Relaxed point defects in Ge3N4 (P31c)

Each is one defect in a periodic cell, named by the atoms that it adds and removes. Nearby atoms may have rearranged, and its site needn't be the most stable one. Unless it was free, the lattice is the bulk crystal's, which may come from another functional.

Al in place of one Ge atom (AlGe71N96, charge -1), relaxed in r2SCAN:
168
Lattice="0 14.2284 0 12.3222 7.1142 0 -4.1074 7.1142 -11.8795" pbc="T T T"
Ge 7.951 20.757 -11.85
N -2.782 9.388 -11.601
N 1.315 11.958 -11.607
N -2.618 14.22 -11.612
N 5.59 14.227 -11.61
N 1.313 16.506 -11.609
N -2.794 19.068 -11.608
N 5.424 19.076 -11.601
N 1.479 21.345 -11.61
N 5.407 23.621 -11.607
N 2.884 9.888 -10.266
N -1.764 11.79 -10.272
N 3.002 13.916 -10.271
N -1.224 16.985 -10.268
N 6.977 16.974 -10.275
N 2.301 18.909 -10.261
N -1.109 21.031 -10.274
N 7.103 21.024 -10.26
N 6.446 26.017 -10.273
Ge 1.395 13.032 -10.11
Ge -1.729 13.626 -10.113
Ge 6.481 13.622 -10.112
N 0.007 14.231 -10.093
N 8.214 14.23 -10.097
Ge 0.346 16.036 -10.109
Ge 8.545 16.04 -10.114
Ge -2.716 20.149 -10.113
Al 5.5 20.146 -10.104
Ge 2.399 20.75 -10.113
N 4.108 21.34 -10.093
Ge 4.436 23.119 -10.109
N -0.002 9.485 -9.299
N 4.111 16.603 -9.298
N 8.217 23.717 -9.3
Ge -0.246 7.697 -8.916
Ge 1.672 10.163 -8.918
Ge -1.424 10.595 -8.918
Ge 3.862 14.822 -8.918
Ge -2.44 17.278 -8.916
Ge 5.778 17.315 -8.91
Ge 2.694 17.72 -8.917
Ge 7.964 21.915 -8.942
Ge 6.789 24.816 -8.918
N -2.797 9.391 -8.638
N 1.313 11.956 -8.636
N -2.616 14.236 -8.639
N 5.585 14.216 -8.634
N 1.318 16.507 -8.636
N -2.787 19.073 -8.638
N 5.416 19.076 -8.633
N 1.478 21.34 -8.638
N 5.404 23.632 -8.635
N -1.112 7.428 -7.301
N 2.33 9.551 -7.3
N -1.228 11.476 -7.3
N 6.987 11.477 -7.304
N 2.998 14.539 -7.303
N -1.767 16.671 -7.301
N 6.451 16.664 -7.301
N 2.876 18.594 -7.296
N 7.125 21.686 -7.298
Ge 4.463 19.53 -7.158
Ge 5.501 22.536 -7.153
Ge 2.381 7.714 -7.148
Ge 0.34 12.427 -7.142
Ge 8.555 12.425 -7.146
N 0.003 14.231 -7.12
N 8.214 14.228 -7.13
Ge -1.732 14.837 -7.143
Ge 6.482 14.837 -7.146
Ge 1.394 15.429 -7.143
Ge 9.604 15.427 -7.144
N 4.111 21.34 -7.098
N 4.107 11.855 -6.33
N -0.001 18.974 -6.326
N 8.212 18.973 -6.327
Ge 7.963 20.764 -5.953
Ge -0.25 6.532 -5.944
Ge 2.684 10.745 -5.948
Ge 5.78 11.176 -5.948
Ge 3.859 13.641 -5.948
Ge -1.423 17.864 -5.945
Ge 6.787 17.862 -5.948
Ge 1.673 18.296 -5.947
Ge 9.882 18.295 -5.946
N 1.48 7.118 -5.669
N 5.421 9.387 -5.672
N 1.312 11.953 -5.668
N 9.526 11.955 -5.672
N 5.587 14.229 -5.67
N 1.317 16.503 -5.667
N 9.532 16.503 -5.667
N 5.414 19.062 -5.658
N 9.698 21.34 -5.668
N -1.112 6.802 -4.329
N 2.882 9.868 -4.33
N 6.443 11.789 -4.332
N 2.997 13.915 -4.332
N -1.227 16.978 -4.333
N 6.99 16.982 -4.328
N 2.332 18.906 -4.328
N 10.554 18.901 -4.33
N 7.106 21.028 -4.332
Ge 2.377 6.511 -4.175
Ge 4.453 8.917 -4.175
Ge 1.391 13.03 -4.172
Ge 9.602 13.03 -4.172
Ge 6.483 13.622 -4.174
N 0 14.227 -4.154
N 8.214 14.23 -4.171
Ge 0.343 16.032 -4.172
Ge 8.558 16.032 -4.17
Ge 5.499 20.142 -4.173
Ge 10.589 20.735 -4.171
N 4.11 7.115 -4.143
N 0 9.482 -3.363
N 8.216 9.487 -3.362
N 4.107 16.601 -3.363
Ge -0.251 7.694 -2.966
Ge 7.966 7.701 -2.979
Ge 1.672 10.159 -2.976
Ge 9.89 10.165 -2.973
Ge 6.795 10.6 -2.971
Ge 3.858 14.815 -2.976
Ge 5.781 17.277 -2.974
Ge 2.685 17.711 -2.975
Ge 10.899 17.704 -2.975
N 1.485 7.118 -2.702
N 5.422 9.391 -2.7
N 1.313 11.951 -2.698
N 9.517 11.951 -2.708
N 5.588 14.23 -2.702
N 1.316 16.501 -2.698
N 9.529 16.499 -2.694
N 5.423 19.068 -2.695
N 9.695 21.34 -2.698
N 2.882 4.359 -1.359
N 7.106 7.43 -1.362
N 2.338 9.551 -1.361
N 10.567 9.552 -1.367
N 6.985 11.485 -1.362
N 2.996 14.54 -1.363
N 11.221 14.547 -1.352
N 6.443 16.667 -1.359
N 11.094 18.589 -1.362
Ge 4.449 5.311 -1.201
N 4.111 7.115 -1.185
Ge 2.375 7.715 -1.2
Ge 10.591 7.726 -1.203
Ge 5.499 8.315 -1.202
Ge 0.34 12.424 -1.202
Ge 8.575 12.416 -1.178
N 0.001 14.228 -1.186
N 8.215 14.224 -1.214
Ge 6.488 14.83 -1.202
Ge 1.392 15.428 -1.197
Ge 9.608 15.417 -1.191
N -0.001 4.744 -0.398
N 4.105 11.857 -0.403
N 8.215 18.973 -0.399
Ge 1.662 4.071 -0.007
Ge 7.968 6.529 -0.008
Ge 2.688 10.748 -0.007
Ge 10.876 10.767 -0.003
Ge 5.78 11.186 -0.005
Ge 3.862 13.642 -0.008
Ge 6.794 17.864 -0.004
Ge 9.883 18.29 -0.005

Ni in place of one Ge atom (Ge35N48Ni, charge -2, atomic moments summing to 1.8 μB), loosely relaxed in r2SCAN:
84
Lattice="4.1074 -7.1142 5.9397 -8.2148 0 5.9397 -4.1074 -7.1142 -5.9397" pbc="T T T"
N -4.102 -7.124 -4.153
N -2.788 -9.401 -2.712
N -6.736 -7.134 -2.694
N -2.788 -4.861 -2.687
N -1.654 -11.814 -1.409
N -5.363 -9.821 -1.387
N -9.333 -6.809 -1.376
N -5.85 -4.699 -1.359
N -1.23 -2.76 -1.361
N -1.118 -6.815 -1.348
Ge -3.731 -8.963 -1.17
N -4.099 -7.146 -1.178
Ge -5.827 -6.527 -1.198
Ge -2.72 -5.936 -1.167
Ge -1.433 -10.607 -0.008
Ge -6.541 -10.158 -0.019
Ge -8.474 -7.703 -0.015
Ge -0.264 -7.703 0.047
Ge -5.541 -3.458 -0.034
Ge -2.453 -3.046 -0.01
N -2.844 -9.543 0.266
N -6.762 -7.097 0.267
N -2.825 -4.823 0.275
N -1.224 -11.525 1.598
N -5.931 -9.538 1.611
N -9.337 -7.428 1.6
N -1.129 -7.366 1.585
N -5.319 -4.24 1.619
N -1.762 -2.435 1.594
Ni -2.806 -8.306 1.74
Ge 0.351 -12.432 1.768
Ge -10.935 -8.329 1.765
Ge -5.85 -7.686 1.773
Ge -3.807 -5.291 1.785
Ge -1.731 -0.601 1.766
N -4.198 -7.021 1.889
N -4.087 -11.85 2.577
N -8.221 -4.753 2.577
N 0.017 -4.735 2.608
Ge -5.505 -10.728 2.95
Ge -0.259 -6.553 2.918
Ge -4.347 -13.627 2.959
Ge -2.409 -11.136 2.967
Ge -8.487 -6.542 2.981
Ge -6.552 -4.057 2.951
Ge 1.691 -4.075 2.968
Ge -9.645 -3.643 2.963
Ge -1.414 -3.629 2.961
N -6.873 -11.956 3.225
N 1.488 -7.129 3.238
N -2.812 -4.793 3.248
N -6.911 -2.271 3.25
N -2.698 -9.392 3.297
N -6.782 -7.155 3.263
N -5.33 -9.86 4.574
N -1.077 -6.741 4.582
N -5.892 -4.688 4.564
Ge -6.824 -13.022 4.731
Ge -3.728 -8.927 4.698
Ge -5.835 -6.533 4.718
Ge 2.384 -6.516 4.722
Ge -2.716 -5.918 4.705
Ge -7.877 -1.808 4.742
N -4.098 -7.118 4.812
N -0.002 -9.463 5.52
N -4.116 -2.374 5.53
N -8.215 -9.491 5.552
Ge -6.544 -10.155 5.923
Ge -0.249 -7.679 5.917
Ge -5.528 -3.495 5.917
N -6.866 -11.961 6.219
N -2.818 -9.393 6.229
N -6.713 -7.131 6.198
N 1.486 -7.105 6.206
N -2.793 -4.838 6.194
N -6.903 -2.294 6.207
N -5.871 -9.56 7.548
N -1.1 -7.429 7.547
N -5.326 -4.367 7.533
Ge -2.711 -8.312 7.708
Ge -5.833 -7.72 7.699
Ge -3.751 -5.308 7.697
N -4.097 -7.11 7.766
N -4.097 -7.122 10.721

Ni in place of one Ge atom (Ge35N48Ni, atomic moments summing to 3.4 μB), loosely relaxed in r2SCAN:
84
Lattice="4.1074 -7.1142 5.9397 -8.2148 0 5.9397 -4.1074 -7.1142 -5.9397" pbc="T T T"
N -4.106 -7.117 -4.122
N -2.793 -9.386 -2.693
N -6.738 -7.118 -2.695
N -2.8 -4.843 -2.687
N -1.748 -11.793 -1.365
N -5.341 -9.866 -1.362
N -9.324 -6.796 -1.369
N -1.114 -6.81 -1.367
N -5.874 -4.676 -1.361
N -1.229 -2.759 -1.359
Ge -3.768 -8.923 -1.192
Ge -5.851 -6.504 -1.2
Ge -2.713 -5.922 -1.188
N -4.117 -7.114 -1.126
Ge -1.425 -10.599 0.002
Ge -6.557 -10.17 -0.017
Ge -8.473 -7.705 -0.016
Ge -0.244 -7.699 -0.007
Ge -5.534 -3.475 -0.01
Ge -2.438 -3.049 -0.004
N -2.782 -9.379 0.274
N -6.75 -7.107 0.27
N -2.787 -4.842 0.281
N -1.232 -11.497 1.605
N -5.918 -9.56 1.606
N -9.33 -7.43 1.6
N -1.076 -7.411 1.6
N -5.334 -4.342 1.61
N -1.768 -2.438 1.608
Ge 0.343 -12.427 1.773
Ge -10.931 -8.316 1.771
Ni -2.682 -8.295 1.781
Ge -5.865 -7.73 1.762
N -4.122 -7.12 1.786
Ge -3.77 -5.302 1.773
Ge -1.733 -0.606 1.773
N -4.104 -11.843 2.565
N -8.221 -4.744 2.572
N 0.009 -4.74 2.587
Ge -4.353 -13.631 2.959
Ge -2.428 -11.164 2.963
Ge -5.537 -10.747 2.956
Ge -8.473 -6.53 2.957
Ge -0.23 -6.534 2.96
Ge -6.551 -4.061 2.959
Ge 1.679 -4.062 2.97
Ge -9.644 -3.637 2.965
Ge -1.417 -3.635 2.96
N -6.902 -11.96 3.238
N -6.747 -7.125 3.243
N 1.5 -7.118 3.246
N -2.8 -4.828 3.246
N -6.905 -2.271 3.245
N -2.758 -9.381 3.265
N -5.339 -9.87 4.574
N -1.093 -6.791 4.579
N -5.888 -4.676 4.573
Ge -6.822 -13.029 4.739
Ge -3.762 -8.928 4.734
N -4.107 -7.116 4.686
Ge -5.844 -6.508 4.726
Ge 2.383 -6.508 4.742
Ge -2.704 -5.921 4.725
Ge -7.877 -1.807 4.742
N -8.22 -9.488 5.536
N 0 -9.484 5.544
N -4.119 -2.375 5.529
Ge -6.548 -10.164 5.933
Ge -0.243 -7.697 5.932
Ge -5.537 -3.484 5.929
N -6.895 -11.958 6.217
N -2.8 -9.386 6.22
N -6.716 -7.128 6.198
N 1.486 -7.111 6.215
N -2.8 -4.848 6.203
N -6.909 -2.282 6.216
N -5.882 -9.558 7.549
N -1.103 -7.425 7.547
N -5.335 -4.359 7.546
Ge -2.709 -8.308 7.713
Ge -5.837 -7.725 7.704
N -4.104 -7.114 7.696
Ge -3.768 -5.31 7.704
N -4.101 -7.117 10.703

Ni in place of one Ge atom (Ge35N48Ni, charge +2, atomic moments summing to 1.7 μB), loosely relaxed in r2SCAN:
84
Lattice="4.1074 -7.1142 5.9397 -8.2148 0 5.9397 -4.1074 -7.1142 -5.9397" pbc="T T T"
N -4.111 -7.121 -4.155
N -2.772 -9.381 -2.693
N -6.736 -7.118 -2.698
N -2.829 -4.822 -2.706
N -9.323 -6.809 -1.367
N -1.126 -6.787 -1.384
N -5.869 -4.677 -1.394
N -1.238 -2.745 -1.366
N -1.731 -11.795 -1.328
N -5.305 -9.876 -1.341
Ge -3.727 -8.944 -1.186
N -4.108 -7.126 -1.186
Ge -5.856 -6.508 -1.203
Ge -2.729 -5.898 -1.211
Ni -1.34 -10.604 -0.049
Ge -6.537 -10.165 -0.006
Ge -8.462 -7.706 -0.013
Ge -0.289 -7.608 0.013
Ge -5.531 -3.486 -0.022
Ge -2.437 -3.052 -0.005
N -2.691 -9.36 0.278
N -6.734 -7.106 0.276
N -2.788 -4.845 0.275
N -1.288 -11.516 1.537
N -5.855 -9.554 1.6
N -9.328 -7.421 1.594
N -1.104 -7.383 1.637
N -5.344 -4.373 1.594
N -1.763 -2.452 1.611
Ge 0.334 -12.421 1.749
Ge -10.915 -8.322 1.765
Ge -2.681 -8.308 1.794
Ge -5.85 -7.728 1.767
N -4.1 -7.114 1.792
Ge -3.763 -5.288 1.775
Ge -1.745 -0.629 1.779
N -4.135 -11.866 2.579
N -8.227 -4.737 2.566
N 0.02 -4.732 2.615
Ge -2.472 -11.184 2.942
Ge -8.467 -6.522 2.941
Ge -4.362 -13.656 2.959
Ge -5.549 -10.75 2.956
Ge -0.239 -6.51 3
Ge -6.549 -4.068 2.952
Ge 1.692 -4.052 2.968
Ge -9.648 -3.633 2.966
Ge -1.413 -3.627 2.977
N -2.799 -9.393 3.249
N -6.745 -7.127 3.241
N -2.786 -4.838 3.25
N -6.903 -2.28 3.242
N -6.938 -11.934 3.263
N 1.495 -7.099 3.253
N -5.369 -9.846 4.565
N -1.115 -6.813 4.588
N -5.882 -4.674 4.57
Ge -6.805 -13.032 4.739
Ge -3.776 -8.931 4.744
N -4.112 -7.114 4.747
Ge -5.856 -6.498 4.726
Ge -2.704 -5.908 4.747
Ge -7.868 -1.833 4.743
Ge 2.382 -6.534 4.765
N 0 -9.491 5.545
N -4.1 -2.376 5.544
N -8.273 -9.45 5.626
Ge -6.53 -10.177 5.939
Ge -0.255 -7.711 5.939
Ge -5.523 -3.485 5.929
N -6.887 -11.956 6.214
N -2.809 -9.406 6.213
N -6.741 -7.126 6.201
N 1.478 -7.12 6.225
N -2.79 -4.843 6.222
N -6.902 -2.288 6.218
N -1.117 -7.432 7.546
N -5.337 -4.375 7.546
N -5.922 -9.548 7.555
Ge -2.706 -8.33 7.708
Ge -5.855 -7.718 7.71
N -4.109 -7.124 7.715
Ge -3.766 -5.306 7.71
N -4.092 -7.126 10.708

Ni in place of one Ge atom (Ge35N48Ni, charge -4), loosely relaxed in r2SCAN:
84
Lattice="4.1074 -7.1142 5.9397 -8.2148 0 5.9397 -4.1074 -7.1142 -5.9397" pbc="T T T"
N -4.095 -7.146 -4.159
N -2.783 -9.42 -2.684
N -6.76 -7.192 -2.693
N -2.801 -4.868 -2.708
N -1.675 -11.802 -1.411
N -5.363 -9.832 -1.381
N -9.335 -6.81 -1.377
N -5.783 -4.825 -1.387
N -1.233 -2.763 -1.373
N -1.131 -6.821 -1.338
N -4.091 -7.196 -1.231
Ge -5.824 -6.616 -1.184
Ge -2.747 -5.951 -1.184
Ge -3.704 -8.998 -1.088
Ge -1.487 -10.591 0.02
Ge -6.573 -10.156 -0.037
Ge -8.487 -7.714 -0.011
Ge -2.456 -3.051 -0.01
Ge -0.364 -7.725 0.123
N -6.768 -7.154 0.282
N -2.787 -4.834 0.259
N -2.856 -9.483 0.405
N -1.253 -11.675 1.509
N -5.368 -4.227 1.49
N -6.038 -9.558 1.616
N -9.343 -7.456 1.613
N -1.723 -2.441 1.579
Ge 0.369 -12.459 1.728
N -1.234 -7.427 1.673
Ge -3.856 -5.298 1.72
Ge -10.945 -8.356 1.784
Ge -5.813 -7.727 1.791
N -4.162 -7.062 1.753
Ge -1.731 -0.607 1.76
Ni -2.935 -8.359 2.408
N -4.065 -11.836 2.578
N -8.242 -4.769 2.552
N -0.004 -4.744 2.586
Ge -2.331 -11.225 2.946
Ge -5.491 -10.708 2.94
Ge -0.29 -6.568 2.921
Ge -6.557 -4.05 2.865
Ge -9.653 -3.648 2.949
Ge -4.35 -13.623 2.955
Ge -8.484 -6.559 2.993
Ge 1.671 -4.09 2.959
Ge -1.431 -3.636 2.959
N -6.861 -11.962 3.197
N 1.475 -7.116 3.246
N -2.871 -4.765 3.216
N -6.937 -2.265 3.197
N -6.771 -7.153 3.262
N -2.087 -9.586 3.611
Ge -3.7 -8.819 4.433
N -5.979 -4.659 4.533
N -5.31 -9.857 4.559
N -1.059 -6.643 4.621
Ge -6.826 -13.017 4.707
Ge 2.375 -6.505 4.728
Ge -2.761 -5.911 4.669
Ge -7.88 -1.805 4.71
Ge -5.894 -6.498 4.753
N -4.174 -7.024 4.97
N -4.148 -2.378 5.482
N -8.239 -9.501 5.592
N 0.017 -9.437 5.567
Ge -1.518 -10.477 5.682
Ge -6.535 -10.143 5.902
Ge -0.264 -7.659 5.921
Ge -5.555 -3.496 5.888
N -2.88 -9.296 6.127
N -6.828 -11.965 6.203
N -6.794 -7.121 6.222
N 1.483 -7.104 6.21
N -2.807 -4.827 6.172
N -6.915 -2.284 6.193
N -5.892 -9.552 7.549
N -1.13 -7.398 7.543
N -5.344 -4.365 7.511
Ge -2.75 -8.302 7.643
Ge -5.86 -7.708 7.694
Ge -3.758 -5.304 7.672
N -4.128 -7.094 7.832
N -4.102 -7.116 10.739

Ni in place of one Ge atom (Ge35N48Ni, charge -3, atomic moments summing to 1 μB), loosely relaxed in r2SCAN:
84
Lattice="4.1074 -7.1142 5.9397 -8.2148 0 5.9397 -4.1074 -7.1142 -5.9397" pbc="T T T"
N -4.103 -7.123 -4.164
N -2.759 -9.384 -2.695
N -6.743 -7.131 -2.7
N -2.789 -4.861 -2.699
N -1.621 -11.812 -1.416
N -5.406 -9.789 -1.413
N -9.334 -6.798 -1.383
N -5.831 -4.711 -1.355
N -1.238 -2.759 -1.369
N -1.107 -6.805 -1.349
Ge -3.751 -8.971 -1.17
N -4.098 -7.15 -1.209
Ge -5.826 -6.534 -1.201
Ge -2.72 -5.94 -1.179
Ge -1.464 -10.603 0.001
Ge -6.56 -10.154 -0.032
Ge -8.478 -7.699 -0.023
Ge -5.551 -3.458 -0.033
Ge -2.463 -3.053 -0.015
Ge -0.267 -7.679 0.065
N -2.93 -9.613 0.274
N -6.765 -7.102 0.259
N -2.815 -4.834 0.267
N -1.238 -11.537 1.596
N -5.975 -9.541 1.608
N -9.339 -7.419 1.595
N -1.139 -7.319 1.593
N -5.309 -4.261 1.616
N -1.763 -2.434 1.581
Ge 0.347 -12.429 1.757
Ni -2.716 -8.407 1.775
Ge -10.934 -8.326 1.77
Ge -5.831 -7.692 1.757
N -4.158 -7.089 1.837
Ge -3.804 -5.345 1.766
Ge -1.733 -0.6 1.764
N -4.084 -11.815 2.593
N -8.217 -4.751 2.57
N 0.023 -4.709 2.623
Ge -5.528 -10.72 2.944
Ge -0.247 -6.53 2.921
Ge -6.542 -4.057 2.945
Ge -4.344 -13.603 2.955
Ge -2.395 -11.117 2.985
Ge -8.476 -6.542 2.976
Ge 1.702 -4.06 2.976
Ge -9.644 -3.645 2.954
Ge -1.434 -3.628 2.953
N -6.88 -11.959 3.218
N 1.494 -7.127 3.241
N -2.818 -4.808 3.232
N -6.767 -7.152 3.25
N -6.886 -2.269 3.268
N -2.566 -9.379 3.419
N -5.347 -9.838 4.561
N -1.055 -6.708 4.592
N -5.903 -4.693 4.565
Ge -6.828 -13.02 4.727
Ge -3.725 -8.933 4.72
Ge -5.83 -6.537 4.714
Ge 2.391 -6.511 4.723
Ge -2.711 -5.922 4.693
Ge -7.88 -1.814 4.746
N -4.092 -7.12 4.812
N -0.012 -9.458 5.529
N -4.137 -2.374 5.519
N -8.248 -9.474 5.57
Ge -6.567 -10.141 5.915
Ge -0.246 -7.672 5.916
Ge -5.542 -3.498 5.916
N -6.863 -11.952 6.212
N -6.703 -7.136 6.197
N 1.487 -7.095 6.208
N -2.8 -4.837 6.181
N -6.921 -2.304 6.221
N -2.85 -9.422 6.274
N -5.886 -9.559 7.544
N -1.102 -7.409 7.543
N -5.33 -4.37 7.53
Ge -2.703 -8.311 7.724
Ge -5.83 -7.721 7.703
Ge -3.754 -5.309 7.686
N -4.094 -7.111 7.774
N -4.094 -7.126 10.726

Ni in place of one Ge atom (Ge35N48Ni, charge -1, atomic moments summing to 2.7 μB), relaxed in r2SCAN:
84
Lattice="4.1074 -7.1142 5.9397 -8.2148 0 5.9397 -4.1074 -7.1142 -5.9397" pbc="T T T"
N -4.107 -7.116 -4.155
N -2.797 -9.387 -2.698
N -6.739 -7.126 -2.698
N -2.795 -4.846 -2.693
N -1.729 -11.79 -1.372
N -5.35 -9.848 -1.37
N -9.33 -6.806 -1.372
N -1.109 -6.805 -1.366
N -5.872 -4.684 -1.363
N -1.229 -2.758 -1.361
Ge -3.753 -8.93 -1.17
N -4.109 -7.121 -1.189
Ge -5.839 -6.515 -1.203
Ge -2.717 -5.929 -1.191
Ge -1.445 -10.58 0.003
Ge -6.55 -10.166 -0.016
Ge -8.47 -7.705 -0.016
Ge -0.252 -7.704 0.002
Ge -5.538 -3.477 -0.015
Ge -2.444 -3.053 -0.008
N -2.816 -9.422 0.287
N -6.75 -7.109 0.266
N -2.796 -4.84 0.274
N -1.231 -11.498 1.602
N -5.937 -9.554 1.613
N -9.329 -7.432 1.6
N -1.081 -7.406 1.598
N -5.324 -4.321 1.613
N -1.77 -2.438 1.602
Ge 0.341 -12.425 1.767
Ge -10.935 -8.316 1.771
Ni -2.693 -8.279 1.806
Ge -5.836 -7.717 1.758
N -4.135 -7.103 1.803
Ge -3.779 -5.327 1.768
Ge -1.733 -0.605 1.767
N -4.102 -11.854 2.571
N -8.217 -4.745 2.572
N 0.009 -4.731 2.59
Ge -0.237 -6.529 2.946
Ge -4.354 -13.636 2.958
Ge -2.429 -11.154 2.961
Ge -5.522 -10.738 2.955
Ge -8.467 -6.535 2.961
Ge -6.545 -4.063 2.957
Ge 1.681 -4.059 2.971
Ge -9.641 -3.638 2.962
Ge -1.423 -3.63 2.964
N -6.892 -11.956 3.236
N -6.745 -7.128 3.24
N 1.495 -7.115 3.242
N -2.803 -4.826 3.24
N -6.903 -2.273 3.249
N -2.772 -9.395 3.275
N -5.336 -9.866 4.578
N -1.09 -6.777 4.577
N -5.888 -4.681 4.573
Ge -6.823 -13.026 4.736
Ge -3.754 -8.924 4.73
Ge -5.834 -6.519 4.724
Ge 2.381 -6.502 4.736
Ge -2.713 -5.921 4.72
Ge -7.877 -1.804 4.742
N -4.102 -7.117 4.776
N -8.216 -9.491 5.543
N -0.004 -9.482 5.536
N -4.118 -2.377 5.527
Ge -6.547 -10.162 5.929
Ge -0.247 -7.695 5.924
Ge -5.534 -3.487 5.927
N -6.877 -11.961 6.22
N -2.806 -9.395 6.228
N -6.718 -7.126 6.197
N 1.483 -7.112 6.209
N -2.796 -4.845 6.201
N -6.908 -2.283 6.214
N -5.879 -9.556 7.548
N -1.104 -7.431 7.545
N -5.332 -4.362 7.544
Ge -2.712 -8.312 7.713
Ge -5.836 -7.72 7.701
N -4.102 -7.113 7.743
Ge -3.76 -5.309 7.703
N -4.103 -7.115 10.709

Ni in place of one Ge atom (Ge35N48Ni, charge +1, atomic moments summing to 4.1 μB), loosely relaxed in r2SCAN:
84
Lattice="4.1074 -7.1142 5.9397 -8.2148 0 5.9397 -4.1074 -7.1142 -5.9397" pbc="T T T"
N -4.108 -7.118 -4.103
N -2.78 -9.382 -2.682
N -6.737 -7.112 -2.693
N -2.797 -4.841 -2.689
N -1.765 -11.792 -1.363
N -5.344 -9.878 -1.359
N -9.327 -6.794 -1.366
N -1.114 -6.814 -1.367
N -5.869 -4.679 -1.357
N -1.229 -2.751 -1.36
Ge -3.782 -8.933 -1.205
Ge -5.862 -6.505 -1.193
Ge -2.707 -5.91 -1.192
N -4.113 -7.116 -1.123
Ge -1.414 -10.616 0.001
Ge -6.567 -10.171 -0.014
Ge -8.48 -7.705 -0.014
Ge -0.221 -7.682 -0.019
Ge -5.533 -3.473 -0.009
Ge -2.438 -3.042 -0.009
N -2.795 -9.386 0.289
N -6.753 -7.112 0.272
N -2.777 -4.838 0.28
N -1.235 -11.503 1.606
N -5.905 -9.564 1.602
N -9.33 -7.425 1.604
N -1.086 -7.383 1.598
N -5.337 -4.341 1.61
N -1.775 -2.436 1.607
N -4.116 -7.116 1.694
Ge 0.346 -12.426 1.775
Ge -10.926 -8.314 1.775
Ni -2.665 -8.314 1.8
Ge -5.871 -7.738 1.76
Ge -3.771 -5.286 1.763
Ge -1.738 -0.607 1.776
N -4.115 -11.851 2.561
N -8.216 -4.741 2.576
N 0.008 -4.728 2.574
Ge -4.359 -13.641 2.962
Ge -2.436 -11.204 2.963
Ge -5.547 -10.754 2.955
Ge -8.466 -6.526 2.953
Ge -0.221 -6.507 2.981
Ge -6.548 -4.056 2.963
Ge 1.683 -4.06 2.964
Ge -9.638 -3.634 2.968
Ge -1.424 -3.633 2.953
N -6.914 -11.956 3.244
N -6.74 -7.126 3.243
N 1.499 -7.115 3.244
N -2.789 -4.847 3.235
N -2.766 -9.409 3.259
N -6.904 -2.267 3.251
N -5.342 -9.868 4.57
N -4.102 -7.119 4.635
N -1.095 -6.796 4.58
N -5.882 -4.673 4.573
Ge -6.822 -13.028 4.741
Ge -3.765 -8.931 4.744
Ge -5.837 -6.5 4.723
Ge 2.379 -6.51 4.749
Ge -2.703 -5.921 4.728
Ge -7.876 -1.807 4.748
N -0.003 -9.484 5.537
N -4.122 -2.373 5.529
N -8.225 -9.479 5.566
Ge -6.539 -10.165 5.941
Ge -0.243 -7.699 5.935
Ge -5.538 -3.483 5.931
N -6.905 -11.952 6.215
N -2.801 -9.387 6.221
N -6.703 -7.121 6.201
N 1.484 -7.111 6.219
N -2.805 -4.85 6.202
N -6.911 -2.28 6.225
N -1.104 -7.429 7.547
N -5.334 -4.358 7.546
N -5.881 -9.556 7.553
Ge -2.706 -8.31 7.718
Ge -5.829 -7.725 7.709
N -4.1 -7.115 7.686
Ge -3.769 -5.31 7.705
N -4.104 -7.114 10.715

Fe in place of one Ge atom (FeGe35N48, charge -2, atomic moments summing to 3.7 μB), loosely relaxed in r2SCAN:
84
Lattice="4.1074 -7.1142 5.9397 -8.2148 0 5.9397 -4.1074 -7.1142 -5.9397" pbc="T T T"
N -4.111 -7.118 -4.17
N -2.777 -9.38 -2.712
N -6.743 -7.128 -2.7
N -2.795 -4.859 -2.692
N -1.681 -11.794 -1.387
N -5.375 -9.825 -1.392
N -9.341 -6.808 -1.385
N -1.108 -6.799 -1.355
N -1.237 -2.763 -1.36
N -5.856 -4.707 -1.348
Ge -3.747 -8.949 -1.182
N -4.11 -7.139 -1.22
Ge -5.837 -6.532 -1.198
Ge -2.725 -5.94 -1.179
Ge -1.467 -10.579 0.007
Ge -6.554 -10.164 -0.025
Ge -8.487 -7.709 -0.027
Ge -0.228 -7.694 0.014
Ge -5.551 -3.469 -0.02
Ge -2.461 -3.058 -0.009
N -2.862 -9.478 0.271
N -6.778 -7.111 0.256
N -2.816 -4.84 0.275
N -1.24 -11.503 1.608
N -5.969 -9.552 1.614
N -9.34 -7.421 1.592
N -1.005 -7.382 1.596
N -5.315 -4.27 1.625
N -1.773 -2.439 1.593
Ge 0.332 -12.424 1.768
Ge -10.939 -8.317 1.762
Fe -2.68 -8.282 1.813
Ge -5.862 -7.705 1.756
N -4.194 -7.086 1.795
Ge -3.81 -5.34 1.77
Ge -1.737 -0.605 1.766
N -4.099 -11.841 2.579
N -8.223 -4.744 2.571
N 0.026 -4.708 2.604
Ge -0.208 -6.516 2.929
Ge -4.351 -13.622 2.954
Ge -2.422 -11.135 2.988
Ge -5.523 -10.726 2.955
Ge -8.482 -6.534 2.968
Ge -6.551 -4.058 2.953
Ge 1.7 -4.051 2.973
Ge -9.651 -3.643 2.961
Ge -1.428 -3.634 2.957
N -6.888 -11.954 3.229
N 1.522 -7.105 3.242
N -2.807 -4.828 3.228
N -6.774 -7.145 3.25
N -6.9 -2.271 3.268
N -2.693 -9.404 3.378
N -5.348 -9.861 4.582
N -1.055 -6.737 4.577
N -5.894 -4.69 4.565
Ge -6.827 -13.02 4.733
Ge -3.746 -8.943 4.75
Ge -5.816 -6.531 4.702
Ge 2.394 -6.498 4.737
Ge -2.7 -5.929 4.701
Ge -7.885 -1.809 4.748
N -4.085 -7.125 4.786
N -8.23 -9.49 5.539
N -0.013 -9.473 5.529
N -4.129 -2.382 5.52
Ge -6.566 -10.155 5.927
Ge -0.244 -7.685 5.916
Ge -5.539 -3.497 5.919
N -6.88 -11.959 6.222
N -6.679 -7.145 6.177
N 1.487 -7.107 6.206
N -2.794 -4.847 6.186
N -6.913 -2.295 6.213
N -2.833 -9.416 6.274
N -1.098 -7.428 7.543
N -5.327 -4.37 7.535
N -5.887 -9.558 7.552
Ge -2.702 -8.313 7.729
Ge -5.825 -7.72 7.698
Ge -3.751 -5.311 7.693
N -4.089 -7.114 7.755
N -4.096 -7.12 10.717
